Relaxed surfaces of PtSnPbO6 (P42nm)

Miller indices refer to the conventional cell with roughly a = 4.7 Å, c = 9.8 Å. A slab's termination, or an adsorbate's site, needn't be the most stable one. Unless it was free, the lattice is the bulk crystal's, which may come from another functional.

A (110) slab (48 O, 8 Pb, 8 Pt and 8 Sn atoms), relaxed in r2SCAN+rVV10:
72
Lattice="6.7083 0 0 0 9.7719 0 0 0 27.1888" pbc="T T F"
O 0 3.424 7.201
O 0 9.665 7.156
O 0 6.444 7.291
Pb 0 1.618 8.301
Sn 0 8.149 8.443
O 2.021 4.791 8.472
O 4.687 4.791 8.472
Pt 0 4.881 8.494
O 2.099 8.276 8.513
O 4.609 8.276 8.513
Pt 3.354 0.034 8.643
O 2.16 1.627 8.556
O 4.548 1.627 8.556
Pb 3.354 6.521 8.566
Sn 3.354 3.257 8.77
O 0 6.52 9.743
O 0 3.294 9.789
O 0 9.736 9.866
O 3.354 9.744 10.582
O 3.354 3.33 10.748
O 3.354 6.463 10.706
Sn 0 3.27 11.809
Pt 0 9.766 11.849
O 1.221 1.59 11.934
O 5.488 1.59 11.934
O 1.356 4.829 11.916
O 5.353 4.829 11.916
Pb 0 6.51 11.851
Sn 3.354 8.13 11.927
O 1.3 8.241 11.86
O 5.408 8.241 11.86
Pt 3.354 4.895 11.976
Pb 3.354 1.621 12.1
O 3.354 6.5 13.169
O 3.354 3.386 13.291
O 3.354 9.652 13.297
O 0 3.386 13.898
O 0 9.652 13.892
O 0 6.5 14.02
Pb 0 1.621 15.089
Pt 0 4.895 15.213
O 2.134 1.59 15.255
O 4.575 1.59 15.255
O 1.998 4.829 15.273
O 4.71 4.829 15.273
Pb 3.354 6.51 15.337
Sn 0 8.13 15.262
O 2.054 8.241 15.329
O 4.654 8.241 15.329
Pt 3.354 9.766 15.339
Sn 3.354 3.27 15.379
O 0 3.33 16.441
O 0 6.463 16.483
O 0 9.744 16.607
O 3.354 9.736 17.323
O 3.354 3.294 17.4
O 3.354 6.52 17.446
Sn 0 3.257 18.419
Pt 0 0.034 18.546
O 1.194 1.627 18.633
O 5.514 1.627 18.633
Pb 0 6.521 18.623
O 1.333 4.791 18.717
O 5.375 4.791 18.717
Pt 3.354 4.881 18.695
Sn 3.354 8.149 18.746
O 1.255 8.276 18.676
O 5.453 8.276 18.676
Pb 3.354 1.618 18.888
O 3.354 6.444 19.898
O 3.354 3.424 19.987
O 3.354 9.665 20.033

A (100) slab (36 O, 6 Pb, 6 Pt and 6 Sn atoms), relaxed in r2SCAN+rVV10:
54
Lattice="4.7435 0 0 0 9.7719 0 0 0 28.1923" pbc="T T F"
O 0.685 4.763 7.042
O 0.909 1.568 7.336
O 0.887 8.339 7.252
Pb 0.05 6.51 8.049
Pt 0.059 0.025 8.204
Sn 0.124 3.248 8.2
O 3.795 1.651 8.944
O 3.704 8.243 8.938
O 3.656 4.814 8.987
O 1.42 3.35 9.743
O 1.443 6.461 9.711
O 1.252 9.711 9.726
Pt 2.401 4.891 10.529
Sn 2.386 8.119 10.501
Pb 2.445 1.631 10.578
O 3.318 6.483 11.322
O 3.391 3.381 11.401
O 3.414 9.676 11.402
O 0.937 1.598 12.1
O 1.072 4.827 12.056
O 1.013 8.23 12.058
Sn 0.034 3.277 12.925
Pb 0.032 6.498 12.903
Pt 0.026 9.764 12.895
O 3.835 1.595 13.675
O 3.804 8.227 13.747
O 3.754 4.829 13.83
O 1.433 3.341 14.445
O 1.382 9.715 14.363
O 1.463 6.481 14.517
Pb 2.404 1.612 15.29
Pt 2.398 4.878 15.298
Sn 2.406 8.163 15.267
O 3.385 3.344 16.135
O 3.309 6.484 16.093
O 3.443 9.712 16.137
O 1.042 4.79 16.79
O 1.019 8.267 16.791
O 0.947 1.597 16.87
Pb 0.073 6.517 17.614
Pt 0.029 0.005 17.663
Sn 0.015 3.233 17.692
O 3.792 8.236 18.45
O 3.814 1.575 18.481
O 3.623 4.825 18.466
O 1.423 6.537 19.248
O 1.284 9.7 19.205
O 1.332 3.357 19.254
Pt 2.431 4.911 19.989
Sn 2.495 8.134 19.993
Pb 2.422 1.624 20.143
O 3.259 3.453 20.94
O 3.281 6.454 20.856
O 3.057 9.649 21.15

A (210) slab (60 O, 10 Pb, 10 Pt and 10 Sn atoms), relaxed in r2SCAN+rVV10 with the first 36 atoms held:
90
Lattice="9.7719 0 0 0 10.6067 0 0 0 25.6777" pbc="T T F"
Pb 1.62 1.061 10.82
Pt 4.886 1.061 10.82
Sn 8.159 1.061 10.82
O 4.826 2.959 11.453
O 8.238 3.021 11.473
O 1.601 3.092 11.497
O 3.352 7.832 11.719
O 9.711 7.853 11.658
O 6.487 7.808 11.791
Pt 0 4.243 11.881
Sn 3.273 4.243 11.881
Pb 6.505 4.243 11.881
O 3.352 0.653 12.042
O 6.487 0.677 11.97
O 9.711 0.633 12.104
O 1.601 5.393 12.264
O 4.826 5.526 12.309
O 8.238 5.464 12.288
Pb 1.62 7.425 12.941
Pt 4.886 7.425 12.941
Sn 8.159 7.425 12.941
O 4.826 9.323 13.574
O 8.238 9.385 13.595
O 1.601 9.456 13.618
O 3.352 3.589 13.841
O 9.711 3.61 13.779
O 6.487 3.565 13.912
Pt 0 0 14.002
Sn 3.273 0 14.002
Pb 6.505 0 14.002
O 6.487 7.041 14.092
O 3.352 7.017 14.163
O 9.711 6.997 14.225
O 1.601 1.15 14.385
O 8.238 1.222 14.409
O 4.826 1.284 14.43
O 8.419 1.641 6.726
O 4.764 1.738 6.727
O 1.595 1.794 6.793
O 9.705 5.365 7.405
O 3.402 4.792 7.504
O 6.458 5.042 7.521
Pb 6.556 2.433 7.587
Sn 3.281 2.554 7.794
Pt 0.059 2.313 7.85
O 8.282 3.206 8.737
Pb 1.604 5.3 8.659
Sn 8.161 5.283 8.686
Pt 4.912 5.231 8.781
O 1.567 3.118 8.87
O 4.958 3.344 8.862
O 4.768 7.363 8.876
O 8.303 7.41 8.928
O 1.651 7.486 8.984
O 9.688 1.141 9.398
O 3.371 1.298 9.535
O 6.489 1.273 9.589
Pb 6.524 8.389 9.739
Pt 0.031 8.48 9.695
Sn 3.277 8.426 9.82
O 6.505 5.448 10.009
O 9.713 5.123 10.108
O 3.333 5.274 10.061
O 4.827 9.75 10.113
O 1.63 9.567 10.249
O 8.257 9.625 10.225
Pt 4.879 3.159 15.074
Pb 1.602 3.154 15.205
Sn 8.145 3.17 15.154
O 4.801 5.014 15.686
O 8.277 5.222 15.801
O 1.604 5.293 15.786
O 9.729 10.015 15.885
O 6.51 9.787 15.979
O 3.475 9.947 15.963
Pb 6.49 6.333 16.141
Sn 3.267 6.384 16.068
O 6.423 2.81 16.249
Pt 0.033 6.462 16.2
O 3.418 2.76 16.285
O 9.678 2.796 16.37
O 1.663 7.557 16.748
O 8.235 7.56 16.822
O 4.795 7.294 16.957
Sn 8.178 9.57 17.224
Pt 4.984 9.937 17.24
Pb 1.688 9.709 17.323
O 6.516 9.842 18.41
O 9.705 9.655 18.493
O 3.603 9.921 18.489

A (211) slab (60 O, 10 Pb, 10 Pt and 10 Sn atoms), relaxed in r2SCAN+rVV10 with the first 37 atoms held:
90
Lattice="10.6067 0 0 -4.2427 9.9995 0 0 0 25.6955" pbc="T T F"
Pt 8.485 1.35 10.802
Pt 1.061 6.35 10.802
O 3.092 9.704 10.767
O -0.9 2.936 10.875
O 4.875 1.456 11.008
O 2.959 6.543 11.408
O -2.775 8.04 11.356
Sn 1.061 3.151 11.497
Sn 4.243 8.151 11.497
O 5.393 9.866 11.517
O 0.653 8.108 11.671
O 7.808 4.991 12.091
O 3.021 3.213 12.152
Pb 4.243 4.992 12.183
O 5.526 6.725 12.244
Pb -3.182 9.992 12.183
O 0.677 5.029 12.266
O 7.853 1.812 12.645
O 3.092 0.154 12.84
Pt 4.243 1.8 12.875
O 5.464 3.386 12.948
Pt 7.425 6.8 12.875
O 0.633 1.906 13.081
O 3.589 8.49 13.429
O -1.284 6.993 13.481
O 5.393 0.317 13.59
Sn 7.425 3.601 13.57
Sn 0 8.601 13.57
O -3.589 8.558 13.744
O -1.222 3.663 14.225
O 3.565 5.441 14.164
Pb 7.425 0.442 14.256
Pb 0 5.442 14.256
O 7.041 5.479 14.339
O 1.284 7.175 14.317
O 3.61 2.262 14.718
O 9.456 0.604 14.914
O 5.385 7.22 7.244
O 1.385 2.132 7.468
O 5.193 4.165 7.838
Pb 2.54 4.152 8.027
Pb 5.165 9.11 8.22
O -3.24 9.259 8.344
O 5.632 0.941 8.461
O 3.362 6.059 8.527
Pt 2.092 0.981 8.74
Pt 5.232 5.93 8.741
O 9.17 1.041 8.976
O 7.337 6.059 8.978
O 3.24 2.496 9.179
O 1.421 7.542 9.294
Sn 5.313 2.681 9.373
Sn -2.255 7.777 9.456
O -1.14 9.447 9.631
O 5.238 7.653 9.787
O 1.377 4.523 9.935
O 7.318 2.774 10.002
O -0.839 6.307 10.032
Pb 1.048 9.53 9.986
Pb 8.493 4.57 10.125
O 5.137 4.576 10.257
O 1.366 1.302 10.52
Pt -0.024 2.282 15.038
Pt 3.222 7.213 15.004
O 1.157 3.89 15.203
O 7.262 2.432 15.252
O -0.777 8.95 15.469
O 5.108 7.444 15.62
Sn 6.383 9.036 15.565
Sn 3.227 4.061 15.721
O 1.064 0.763 15.853
O 2.921 8.977 15.926
O -1.235 5.911 15.99
O 5.35 3.976 16.106
O 5.327 0.979 16.237
Pb 3.127 0.951 16.406
Pb 6.428 5.829 16.396
O 3.021 5.945 16.5
O -3.101 7.782 16.752
O -0.655 2.69 16.891
Pt 6.349 2.462 16.974
Pt -0.994 7.63 17.012
O 2.95 2.823 17.28
O 0.927 7.484 17.275
Sn -1.202 4.497 17.445
Sn 1.523 9.377 17.403
O 7.425 4.077 17.635
O -0.642 9.396 17.942
O 6.784 1.053 18.222
O -1.206 6.219 18.472
